Relaxed structures: R3m BaTiO3(11-20) on Fd-3m Ge(110)

1 cell of BaTiO3(11-20) on 1 of Ge(110), with [1-10-1] along [1-10]; the film is strained by +0.1% and −0.2% in the plane and +0.6% along its normal. The learned potential PET-MAD placed the film on the substrate, for up to three pairs of terminations. DFT then relaxed up to 6 Å on each side of the interface, with the rest of the substrate held and the rest of the film rigid, and the same atoms of each slab alone.

The strained slab of R3m BaTiO3(11-20) alone (7 Ba, 21 O and 7 Ti atoms), relaxed in r2SCAN+rVV10:
35
Lattice="4.0008 0 0 0 5.658 0 0 0 33.6" pbc="T T F"
O 0.073 1.916 7.131
Ba 2.081 0.529 8.173
O 2.067 3.495 8.298
Ti 0.079 3.133 8.369
O 0.064 4.925 9.629
O 0.063 2.023 9.794
Ti 0.149 0.421 11.094
O 2.034 0.565 11.095
Ba 2.093 3.35 11.146
O 0.062 4.816 12.481
O 0.063 1.992 12.581
Ba 2.095 0.498 13.953
Ti 0.128 3.246 13.953
O 2.043 3.402 13.954
O 0.062 2.027 15.357
O 0.063 4.855 15.398
Ti 0.128 0.417 16.797
O 2.043 0.573 16.799
Ba 2.095 3.327 16.798
O 0.063 2.026 18.242
O 0.062 4.856 18.201
Ba 2.095 0.498 19.643
Ti 0.128 3.246 19.642
O 2.043 3.402 19.643
O 0.062 2.027 21.046
O 0.063 4.855 21.087
Ba 2.098 3.36 22.446
Ti 0.153 0.433 22.506
O 2.031 0.577 22.501
O 0.064 2.025 23.814
O 0.058 4.931 23.962
Ti 0.098 3.147 25.226
O 2.055 3.512 25.308
Ba 2.086 0.54 25.445
O 0.067 1.943 26.48
